Relaxed structures from a DFT study of interstitial O near the interface of amorphous HfO2 on amorphous InGaZn4O7

They can include metastable forms and reference structures, such as a clean host or a free molecule. Learned potentials proposed many of the starting structures, and made any amorphous part.

A periodic cell (Ga11Hf40In11O158Zn44), relaxed in r2SCAN:
264
Lattice="11 0 0 0 11 0 0 0 26.5684" pbc="T T T"
O 4.364 8.631 0.143
O 10.942 7.153 0.588
O 2.923 6.505 0.677
In 1.526 2.526 0.825
O 6.758 8.988 0.927
O 9.712 9.534 0.896
Zn 0.169 10.812 1.052
Zn 7.334 7.133 1.157
O 6.179 5.566 1.335
Zn 5.909 1.803 1.421
O 1.318 4.479 1.474
Zn 2.846 8.39 1.483
O 5.171 10.992 1.543
O 1.841 9.979 1.566
In 7.981 10.53 1.607
O 10.897 1.603 2.003
Zn 4.432 6.049 1.968
Zn 3.33 0.067 2.172
Zn 10.178 7.977 2.209
O 7.826 1.465 2.322
O 2.662 1.882 2.461
Zn 5.539 9.162 2.542
O 5.452 3.244 2.594
O 8.945 4.151 2.654
Zn 6.969 4.379 2.688
Ga 9.336 2.384 2.755
O 8.441 7.285 2.797
O 4.241 7.819 2.879
Zn 1.499 5.187 3.218
O 3.481 5.428 3.599
O 0.148 6.527 3.65
O 7.068 9.971 3.587
Zn 1.015 1.86 3.702
In 3.773 3.232 3.729
O 10.284 9.195 3.92
O 4.027 10.596 4.016
In 9.085 5.733 4.115
Zn 5.825 0.274 4.371
O 1.757 3.537 4.433
O 10 1.9 4.495
Zn 8.24 8.732 4.492
O 7.146 4.897 4.607
Ga 3.63 7.051 4.613
O 2.215 8.38 4.561
Zn 10.178 10.967 4.725
Ga 0.435 7.975 4.767
O 5.062 2.077 5.024
O 1.304 0.32 5.086
Ga 2.767 10.049 5.166
Zn 6.415 3.371 5.443
O 8.319 7.218 5.675
O 5.086 7.397 5.691
Zn 1.085 4.705 5.901
O 10.093 4.985 5.857
Zn 9.604 3.088 6.087
Zn 6.578 6.167 6.073
O 8.93 10.404 6.101
O 2.424 6.126 6.197
O 6.056 10.851 6.365
Ga 1.221 1.371 6.639
O 0.135 7.959 6.575
O 7.818 2.436 6.703
Zn 5.41 8.997 6.724
Zn 4.719 1.296 6.752
O 5.427 4.54 6.828
Ga 7.725 0.519 6.944
O 0.496 3.015 6.908
O 3.324 9.498 6.876
In 9.518 6.597 7.33
O 2.894 1.136 7.39
Zn 3.773 5.321 7.37
Zn 10.239 9.593 7.381
Zn 2.036 7.707 7.518
O 0.128 0.336 7.708
O 7.701 5.544 7.964
O 6.405 8.354 8.322
O 5.312 2.047 8.439
In 6.659 3.676 8.373
Ga 2.701 10.474 8.463
Zn 0.705 3.908 8.696
O 2.679 4.146 8.743
O 10.755 5.596 8.734
O 3.548 6.929 8.744
O 7.765 0.304 8.751
O 9.439 8.413 8.753
O 1.483 9.115 8.83
Zn 3.378 2.374 9.16
Ga 0.279 0.96 9.448
Zn 4.686 8.374 9.407
In 6.808 6.491 9.591
O 4.234 10.255 9.577
Zn 5.722 0.66 9.722
O 2.083 0.8 9.827
O 10.76 2.646 9.828
In 7.733 9.392 9.786
O 5.421 4.911 9.965
In 3.357 5.515 10.293
In 10.979 8.972 10.322
Zn 8.331 1.369 10.425
O 7.451 3.141 10.366
O 10.142 10.916 10.393
Ga 10.332 5.934 10.466
O 6.084 8.029 10.833
O 4.243 1.987 10.921
O 8.479 6.142 10.882
O 6.942 0.012 11.097
O 0.559 7.142 11.093
Zn 5.649 3.348 11.283
O 8.959 8.9 11.498
In 3.35 10.951 11.502
Zn 8.454 4.286 11.639
Zn 10.856 2.683 11.788
O 2.453 4.442 11.839
O 10.467 4.596 11.754
O 1.596 9.806 11.921
O 3.726 6.93 11.972
Zn 2.065 7.959 12.225
O 9.157 1.641 12.296
Zn 9.441 10.653 12.258
Zn 2.868 2.62 12.361
Ga 5.184 7.969 12.538
Zn 8.313 7.424 12.557
O 4.72 9.758 12.62
Zn 6.422 10.77 12.944
O 1.099 1.888 12.999
O 5.165 3.946 13.064
Zn 3.556 5.206 13.235
Zn 0.348 5.609 13.183
O 3.726 1.038 13.377
O 6.537 7.034 13.395
O 8.177 4.121 13.554
Zn 1.079 10.884 13.708
O 6.614 1.594 13.771
O 1.399 7.124 13.823
Ga 8.329 2.293 13.866
O 9.601 6.707 13.874
O 10.223 10.026 13.902
Zn 6.432 5.061 13.982
O 7.231 9.602 14.269
Zn 10.804 8.201 14.395
Hf 4.871 2.234 14.615
O 3.015 3.243 14.658
O 10.914 4.282 14.659
Zn 4.04 10.244 14.658
O 4.544 8.268 14.795
O 2.156 9.696 14.876
Hf 1.138 2.707 15.004
O 3.387 5.796 14.978
O 9.351 1.582 15.226
Hf 9.25 5.277 15.347
Hf 8.772 10.363 15.409
O 7.268 5.923 15.549
Hf 2.627 7.632 15.539
Hf 6.535 7.889 15.521
O 1.025 0.875 15.606
O 5.287 3.824 15.897
O 4.749 0.722 15.974
O 8.489 8.379 16.129
O 8.179 3.801 16.247
O 0.659 7.944 16.208
O 7.51 0.521 16.523
Hf 3.415 4.614 16.611
O 10.264 10.017 16.668
O 1.742 3.42 16.865
Hf 1.339 10.31 16.895
O 5.899 9.195 17.01
O 9.726 6.043 17.114
O 5.591 6.691 17.062
O 2.994 9.048 17.146
Hf 8.675 2.117 17.254
O 3.003 6.492 17.297
Hf 6.572 4.817 17.355
Hf 10.108 8.026 17.496
Hf 5.814 0.124 17.644
O 1.88 0.774 18.136
O 10.153 3.55 18.14
Hf 4.461 8.011 18.114
O 10.105 1.067 18.311
O 7.181 2.971 18.346
O 4.671 4.376 18.305
Hf 0.838 2.384 18.549
O 0.369 9.337 18.683
O 7.637 5.907 18.8
O 8.734 8.709 18.937
O 7.453 0.38 18.981
O 4.745 9.95 19.01
O 5.061 1.583 19.2
Hf 9.491 5.162 19.214
O 0.082 6.648 19.278
O 2.109 3.914 19.394
O 2.632 7.448 19.516
Hf 9.287 10.66 19.58
O 5.525 7.451 19.871
Hf 4.105 3.365 19.993
Hf 7.123 2.068 20.292
Hf 1.568 5.605 20.331
Hf 7.601 7.706 20.261
O 8.532 3.691 20.457
Hf 1.069 8.925 20.46
Hf 4.342 0.071 20.566
O 0.493 2.059 20.552
O 2.383 10.402 20.644
O 8.886 1.167 20.865
O 10.779 4.691 20.886
O 8.866 6.445 21.023
O 2.67 7.581 21.009
O 3.268 1.795 21.087
O 5.802 3.498 21.089
O 10.81 10.406 21.056
O 3.479 5.019 21.27
O 8.288 9.572 21.302
O 6.121 0.6 21.456
Hf 9.876 2.776 21.636
Hf 4.759 7.413 21.77
Hf 1.547 0.882 21.853
O 4.714 9.496 21.899
O 10.927 7.952 22.048
O 6.714 8.004 22.19
O 1.299 5.858 22.439
Hf 10.061 5.949 22.588
O 7.808 2.556 22.726
O 5.741 5.914 22.735
Hf 6.593 10.075 22.69
O 1.639 3.134 22.906
Hf 9.889 9.88 22.881
O 10.803 1.148 23.023
Hf 6.476 4.066 22.987
O 1.471 9.701 22.994
Hf 2.858 4.576 23.193
O 10.221 3.948 23.301
O 3.522 7.343 23.389
O 8.215 5.484 23.528
Hf 1.485 7.69 23.497
O 4.577 3.473 23.637
O 8.272 10.887 23.606
O 2.5 0.906 23.711
O 8.862 8.226 23.783
Hf 7.081 7.111 24.158
O 5.702 0.629 24.266
Hf 0.416 2.516 24.538
O 10.925 6.741 24.544
O 6.06 8.931 24.51
Hf 7.711 1.509 24.688
O 10.726 9.721 24.796
Hf 4.054 1.858 24.867
O 2.418 5.686 24.873
O 7.105 3.576 25.011
Zn 9.05 4.16 24.998
Hf 1.812 10.452 24.96
O 9.479 2.11 25.209
O 5.564 6.154 25.313
O 2.102 8.448 25.294
O 2.335 2.949 25.49
Hf 3.865 7.176 25.493
Hf 9.829 8.137 25.697
O 3.621 0.038 25.817
O 10.913 4.146 25.803
O 0.821 0.91 26.031
O 8.166 7.039 25.951
Hf 5.529 10.19 26.094
Zn 5.852 4.415 26.306
O 7.239 0.421 26.358
O 5.016 2.636 26.426
Hf 1.059 5.668 26.435

A periodic cell (Ga11Hf40In11O158Zn44, charge -1, net moment 1 μB), relaxed in r2SCAN:
264
Lattice="11 0 0 0 11 0 0 0 26.5684" pbc="T T T"
O 4.402 8.593 0.129
O 2.942 6.515 0.614
O 0.044 7.214 0.67
In 1.585 2.573 0.763
O 6.77 9.001 0.931
O 9.717 9.566 0.98
Zn 0.159 10.868 1.04
Zn 7.347 7.155 1.219
O 6.151 5.601 1.275
Zn 5.913 1.812 1.384
O 1.344 4.5 1.422
Zn 2.842 8.386 1.401
O 1.841 9.986 1.478
In 7.968 10.556 1.616
O 5.174 10.993 1.578
Zn 4.402 6.072 1.926
O 10.911 1.652 1.983
Zn 3.313 0.065 2.146
O 7.826 1.484 2.339
Zn 10.196 8.01 2.259
O 2.676 1.899 2.416
Zn 5.54 9.16 2.55
O 5.461 3.261 2.557
O 8.939 4.172 2.64
Zn 6.962 4.411 2.648
Ga 9.344 2.404 2.741
O 8.455 7.299 2.83
O 4.226 7.833 2.862
Zn 1.5 5.189 3.177
O 3.482 5.436 3.572
O 7.067 9.969 3.595
Zn 1.024 1.873 3.667
In 3.784 3.243 3.698
O 0.155 6.508 3.676
O 10.302 9.189 3.962
O 4.005 10.616 4.003
In 9.082 5.733 4.125
Zn 5.814 0.277 4.352
O 1.764 3.544 4.402
O 10.006 1.906 4.481
Zn 8.247 8.757 4.535
O 7.129 4.914 4.577
Ga 3.634 7.059 4.59
O 2.215 8.383 4.559
Zn 10.19 10.977 4.73
Ga 0.447 7.955 4.792
O 5.066 2.087 4.999
O 1.307 0.332 5.067
Ga 2.765 10.053 5.161
Zn 6.426 3.378 5.425
O 8.316 7.219 5.69
O 5.085 7.405 5.677
Zn 1.083 4.707 5.875
O 10.085 4.977 5.859
Zn 9.611 3.078 6.082
Zn 6.575 6.174 6.069
O 8.926 10.399 6.093
O 2.423 6.125 6.179
O 6.051 10.846 6.349
Ga 1.229 1.37 6.627
O 0.139 7.945 6.595
Zn 4.725 1.302 6.729
O 7.821 2.432 6.683
Zn 5.4 8.992 6.744
O 5.437 4.543 6.808
Ga 7.716 0.515 6.939
O 0.507 3.016 6.886
O 3.325 9.497 6.867
Zn 3.779 5.319 7.342
In 9.514 6.591 7.343
O 2.902 1.131 7.374
Zn 10.238 9.591 7.385
Zn 2.044 7.705 7.522
O 0.124 0.342 7.69
O 7.697 5.547 7.969
O 6.398 8.349 8.335
O 5.331 2.042 8.41
In 6.665 3.678 8.365
Ga 2.711 10.469 8.457
O 7.771 0.296 8.743
Zn 0.719 3.897 8.68
O 2.692 4.135 8.706
O 10.745 5.568 8.729
O 3.557 6.931 8.726
O 9.434 8.411 8.749
O 1.477 9.124 8.814
Zn 3.393 2.368 9.144
Ga 0.286 0.95 9.439
Zn 4.698 8.357 9.457
In 6.818 6.485 9.616
O 4.241 10.242 9.567
Zn 5.719 0.67 9.734
O 2.092 0.796 9.814
O 10.775 2.639 9.813
In 7.73 9.384 9.799
O 5.432 4.896 9.939
In 3.372 5.505 10.259
In 10.98 8.964 10.32
Zn 8.34 1.364 10.418
O 7.471 3.141 10.356
O 10.145 10.911 10.382
Ga 10.34 5.91 10.466
O 4.284 1.95 10.878
O 8.493 6.127 10.889
O 6.101 8.015 10.869
O 0.581 7.125 11.037
O 6.96 0.005 11.094
Zn 5.67 3.332 11.265
O 8.974 8.88 11.503
In 3.362 10.923 11.495
Zn 8.443 4.287 11.676
Zn 10.864 2.671 11.775
O 2.49 4.397 11.78
O 10.471 4.581 11.762
O 3.747 6.921 11.93
O 1.603 9.781 11.892
Zn 2.075 7.927 12.178
O 9.168 1.633 12.288
Zn 2.883 2.592 12.339
Zn 9.448 10.644 12.257
Zn 8.31 7.409 12.581
Ga 5.181 7.939 12.628
O 4.751 9.755 12.604
Zn 6.463 10.725 12.948
O 1.107 1.887 12.983
O 5.188 3.898 13.035
Zn 3.591 5.169 13.169
Zn 0.303 5.581 13.217
O 3.725 1.037 13.335
O 6.562 6.965 13.411
O 8.174 4.104 13.581
Zn 1.095 10.873 13.708
O 6.645 1.544 13.78
O 1.408 7.077 13.76
Ga 8.347 2.281 13.866
O 9.606 6.691 13.903
O 10.239 10.017 13.89
Zn 6.426 5.004 14.072
O 7.285 9.555 14.272
Zn 10.829 8.195 14.355
Hf 4.89 2.2 14.585
Zn 4.068 10.2 14.645
O 3.03 3.219 14.669
O 10.901 4.271 14.697
O 4.6 8.228 14.702
O 2.185 9.658 14.829
O 3.481 5.77 14.899
Hf 1.147 2.692 15.005
O 9.354 1.557 15.229
Hf 8.807 10.334 15.438
Hf 9.294 5.319 15.453
Hf 2.633 7.564 15.477
O 1.068 0.853 15.572
O 7.324 5.93 15.614
Hf 6.557 7.868 15.56
O 5.358 3.805 15.809
O 4.766 0.675 15.935
O 0.658 7.844 16.125
O 8.533 8.375 16.194
O 8.227 3.813 16.279
O 7.564 0.455 16.601
Hf 3.425 4.579 16.557
O 10.367 10.005 16.629
O 1.734 3.404 16.852
Hf 1.441 10.297 16.888
O 5.518 6.603 17.032
O 5.937 9.153 17.004
O 3.033 8.944 17.061
Hf 8.692 2.107 17.244
O 9.821 6.052 17.245
O 2.874 6.394 17.175
Hf 6.562 4.753 17.376
Hf 10.207 8.067 17.507
Hf 5.785 0.045 17.644
O 1.899 0.803 18.109
O 10.159 3.511 18.156
O 4.649 4.259 18.246
Hf 4.392 7.855 18.151
O 7.154 2.851 18.325
O 10.034 1.011 18.352
Hf 0.852 2.397 18.574
O 0.604 9.281 18.575
O 7.628 5.771 18.777
O 4.541 9.963 18.893
O 7.309 0.249 19.093
O 8.922 8.673 19.076
O 5.009 1.559 19.218
Hf 9.488 5.136 19.252
O 2.098 3.909 19.398
O 0.297 6.827 19.463
O 3.489 6.771 19.641
Hf 9.168 10.694 19.632
O 5.767 7.797 19.777
Hf 4.048 3.303 19.987
Hf 7.027 2.029 20.32
O 8.512 3.635 20.425
Hf 1.741 5.682 20.381
Hf 7.632 7.741 20.386
Hf 4.225 0.016 20.509
O 0.431 1.971 20.54
Hf 0.879 8.821 20.468
O 2.265 10.348 20.671
O 8.792 1.159 20.939
O 10.782 4.652 20.878
O 8.9 6.349 20.983
O 3.183 1.749 21.068
O 5.739 3.461 21.087
O 10.662 10.326 21.071
O 3.396 4.816 21.447
Hf 4.447 7.398 21.411
O 2.269 7.686 21.39
O 8.105 9.531 21.383
O 5.99 0.579 21.494
Hf 9.875 2.766 21.607
O 4.666 9.428 21.787
Hf 1.491 0.817 21.88
O 5.758 5.852 21.949
O 10.759 7.928 22.187
O 6.655 7.803 22.315
O 1.226 5.74 22.516
Hf 10.072 5.903 22.542
O 7.651 2.587 22.73
Hf 6.48 10.031 22.682
O 1.441 2.984 22.862
Hf 6.444 4.147 22.969
Hf 9.907 9.912 23.003
O 10.718 1.076 23.064
O 1.265 9.759 23.053
O 10.077 3.918 23.315
Hf 2.698 4.398 23.299
O 3.692 7.288 23.357
Hf 1.585 7.657 23.375
O 8.098 5.569 23.475
O 8.191 10.904 23.589
O 2.573 0.816 23.686
O 4.569 3.508 23.656
O 8.838 8.366 23.97
O 5.653 0.613 24.283
Hf 7.177 7.22 24.305
Hf 0.288 2.492 24.553
O 10.973 6.793 24.617
O 6.017 8.95 24.553
Hf 7.645 1.514 24.656
Hf 4.052 1.837 24.836
O 2.435 5.735 24.847
O 7.106 3.609 25.02
Zn 8.997 4.19 25.042
O 10.716 9.825 24.97
Hf 1.799 10.446 24.976
O 5.61 6.051 25.061
O 2.23 8.48 25.177
O 9.403 2.092 25.258
O 2.308 3.029 25.319
Hf 3.932 7.174 25.39
O 10.881 4.182 25.779
Hf 9.906 8.162 25.776
O 3.602 0.085 25.893
O 0.851 0.993 26.041
O 8.254 7.008 26.06
Hf 5.496 10.212 26.126
Zn 5.83 4.412 26.277
O 7.182 0.474 26.383
O 4.959 2.653 26.419
Hf 1.063 5.722 26.384

A periodic cell (Ga11Hf40In11O158Zn44, charge +2), relaxed in HSE06:
264
Lattice="11 0 0 0 11 0 0 0 26.5684" pbc="T T T"
O 4.39 8.595 0.136
O 2.977 6.454 0.631
O 10.991 7.154 0.573
In 1.488 2.561 0.869
O 9.718 9.504 0.964
Zn 0.113 10.85 1.047
O 6.716 8.925 1.052
Zn 7.347 7.08 1.16
O 1.906 10.021 1.179
O 6.173 5.515 1.257
Zn 2.845 8.363 1.419
Zn 5.926 1.781 1.504
O 1.268 4.509 1.464
O 5.168 10.986 1.582
In 7.978 10.405 1.761
O 10.853 1.599 2.035
Zn 4.425 5.989 1.971
Zn 3.297 0.07 2.13
Zn 10.16 7.871 2.227
O 7.805 1.382 2.357
O 2.609 1.857 2.484
O 5.324 3.261 2.531
Zn 5.483 9.111 2.636
O 8.857 4.092 2.701
Zn 6.879 4.357 2.692
Ga 9.284 2.339 2.805
O 8.421 7.22 2.821
O 4.154 7.777 2.865
Zn 1.453 5.166 3.225
O 3.442 5.397 3.612
Zn 0.966 1.842 3.734
O 0.087 6.482 3.68
O 7.008 9.913 3.677
In 3.713 3.21 3.752
O 10.242 9.153 3.958
O 3.946 10.532 3.985
In 9.005 5.674 4.148
Zn 5.727 0.228 4.415
O 1.704 3.523 4.439
O 9.952 1.852 4.531
O 7.043 4.86 4.612
Ga 3.574 7.016 4.616
O 2.151 8.332 4.589
Zn 8.221 8.688 4.57
Ga 0.373 7.917 4.805
Zn 10.148 10.922 4.774
O 4.998 2.066 5.031
O 1.268 0.292 5.1
Ga 2.712 10.004 5.178
Zn 6.36 3.347 5.514
O 8.243 7.145 5.715
O 5.025 7.385 5.681
Zn 1.02 4.664 5.924
O 10.018 4.93 5.875
Zn 9.551 3.034 6.125
Zn 6.479 6.125 6.079
O 8.867 10.355 6.122
O 2.369 6.065 6.267
O 5.976 10.839 6.399
O 0.056 7.885 6.601
Ga 1.174 1.329 6.66
O 7.75 2.388 6.739
Zn 4.651 1.309 6.778
Zn 5.336 8.963 6.759
Ga 7.662 0.477 6.943
O 0.452 2.97 6.937
O 5.345 4.498 6.902
O 3.276 9.484 6.886
O 2.837 1.108 7.416
In 9.436 6.521 7.352
Zn 10.174 9.523 7.39
Zn 3.682 5.267 7.504
Zn 1.958 7.615 7.57
O 0.094 0.261 7.703
O 7.623 5.478 8.031
In 6.561 3.636 8.439
O 6.323 8.312 8.365
O 5.221 2.006 8.515
Ga 2.64 10.426 8.47
O 7.686 0.229 8.749
Zn 0.62 3.856 8.739
O 10.668 5.547 8.758
O 9.377 8.347 8.767
O 1.439 9.053 8.844
O 2.588 4.118 8.91
O 3.462 6.861 8.867
Zn 3.295 2.322 9.214
Ga 0.222 0.878 9.441
Zn 4.612 8.32 9.456
Zn 5.725 0.487 9.583
In 6.719 6.423 9.628
O 4.169 10.215 9.598
O 2.021 0.73 9.834
O 10.662 2.546 9.812
In 7.693 9.307 9.793
O 5.324 4.87 10.051
In 10.927 8.891 10.301
Zn 8.217 1.316 10.434
O 7.334 3.085 10.419
O 10.109 10.82 10.387
In 3.278 5.479 10.461
Ga 10.245 5.887 10.484
O 8.399 6.084 10.909
O 6.021 7.946 10.86
O 4.028 2.054 11.053
O 0.48 7.087 11.123
O 6.868 10.934 11.073
Zn 5.529 3.306 11.356
O 8.9 8.833 11.494
In 3.305 10.936 11.517
Zn 8.396 4.224 11.637
O 10.386 4.511 11.724
Zn 10.716 2.582 11.761
O 1.581 9.756 11.945
O 2.255 4.58 12.079
O 3.675 6.852 12.112
Zn 2.021 7.907 12.219
Zn 9.413 10.575 12.23
O 9.044 1.543 12.296
Zn 2.679 2.652 12.361
Zn 8.285 7.36 12.558
Ga 5.139 7.899 12.552
O 4.671 9.682 12.605
Zn 6.348 10.722 12.912
O 0.974 1.781 12.96
Zn 0.531 5.414 13.068
O 5.102 3.964 13.174
O 3.652 0.879 13.448
O 6.511 6.995 13.428
O 8.155 4.046 13.574
Zn 3.441 5.082 13.631
Zn 1.044 10.8 13.674
O 6.492 1.565 13.755
O 1.357 7.073 13.841
Ga 8.224 2.215 13.855
Zn 6.476 5.059 13.893
O 9.517 6.628 13.911
O 10.184 9.926 13.884
O 7.125 9.538 14.266
O 2.898 3.163 14.378
Zn 10.724 8.077 14.368
Hf 4.738 2.168 14.611
O 10.891 4.208 14.626
Zn 4.052 10.192 14.588
O 4.479 8.136 14.769
Hf 1.085 2.624 14.937
O 2.172 9.669 14.902
O 9.242 1.457 15.19
Hf 9.265 5.207 15.346
Hf 8.7 10.309 15.314
O 3.067 5.715 15.476
Hf 2.554 7.676 15.478
Hf 6.461 7.787 15.528
O 0.961 0.805 15.601
O 7.243 5.811 15.591
O 4.695 0.647 16.007
O 5.029 3.691 16.012
O 8.423 8.344 16.099
O 0.602 8.058 16.229
O 8.248 3.673 16.298
O 7.401 0.445 16.443
O 10.148 10.054 16.66
O 1.742 3.274 16.792
Hf 1.285 10.216 16.837
O 5.839 9.08 16.997
O 9.936 6.045 17.065
O 5.42 6.529 17.055
Hf 3.297 4.595 17.151
Hf 6.477 4.557 17.208
O 2.92 8.726 17.23
Hf 8.569 1.908 17.258
Hf 9.951 8.132 17.456
Hf 5.771 0.05 17.614
O 2.072 0.6 18.056
O 10.244 1.159 18.197
Hf 4.512 7.904 18.223
O 7.094 2.884 18.321
O 10.479 3.713 18.283
O 2.968 6.213 18.338
Hf 1.056 2.182 18.476
O 4.825 4.228 18.462
O 8.057 6.846 18.591
O 7.7 5.465 18.719
O 0.324 9.48 18.676
O 7.66 0.474 18.85
O 8.815 8.956 19.012
O 4.775 9.855 19.003
O 5.071 1.444 19.185
O 2.315 3.804 19.163
Hf 9.736 5.492 19.164
O 9.474 3.381 19.286
O 0.319 6.927 19.365
Hf 9.527 10.765 19.586
O 5.734 7.522 19.898
Hf 4.137 3.191 20.057
Hf 1.92 5.697 20.115
Hf 7.168 2.006 20.259
Hf 7.742 7.948 20.426
Hf 1.09 8.811 20.379
O 0.748 1.953 20.477
O 2.818 7.598 20.608
O 2.443 10.303 20.637
Hf 4.387 10.974 20.569
O 9.011 1.272 20.83
O 10.939 4.778 20.761
O 8.965 6.469 20.955
O 5.791 3.337 21.107
O 10.938 10.4 21.111
O 3.37 1.647 21.217
O 3.539 4.92 21.175
O 6.244 0.563 21.388
O 8.419 9.694 21.404
Hf 10.166 2.831 21.481
O 8.155 3.422 21.611
Hf 4.752 7.531 21.705
Hf 1.645 0.716 21.922
O 4.765 9.556 21.987
O 10.987 8.04 22.077
O 1.452 5.988 22.318
O 6.752 8.117 22.262
Hf 10.25 5.96 22.496
O 5.803 5.96 22.552
Hf 6.622 4.217 22.762
Hf 6.658 10.175 22.823
O 10.861 1.261 22.914
Hf 9.941 10.016 22.946
O 1.759 3.244 22.969
Hf 2.976 4.677 23.142
O 1.605 9.792 23.11
O 10.346 3.979 23.17
O 3.612 7.324 23.368
O 8.368 5.649 23.484
Hf 1.573 7.753 23.476
O 8.329 0.147 23.595
O 4.661 3.545 23.615
O 2.397 1.016 23.869
O 8.85 8.477 23.879
O 5.832 0.655 24.21
Hf 7.181 7.189 24.17
Hf 0.572 2.486 24.513
O 10.977 6.808 24.479
O 7.265 3.532 24.606
O 6.104 8.968 24.573
Hf 4.139 1.941 24.845
Zn 9.198 4.154 24.81
O 2.474 5.707 24.837
O 10.805 9.807 24.865
Hf 7.691 1.478 24.973
O 9.528 2.153 25.13
O 5.656 6.138 25.208
Hf 1.907 10.459 25.157
O 2.179 8.412 25.297
Hf 3.931 7.146 25.463
O 2.554 2.945 25.66
O 0.062 4.131 25.697
Hf 9.898 8.193 25.709
O 3.772 0.086 25.776
O 8.225 7.107 25.963
O 0.841 0.989 26.074
Zn 5.989 4.417 26.139
Hf 5.571 10.137 26.194
O 5.516 2.517 26.252
O 7.366 0.236 26.446
Hf 1.12 5.683 26.404
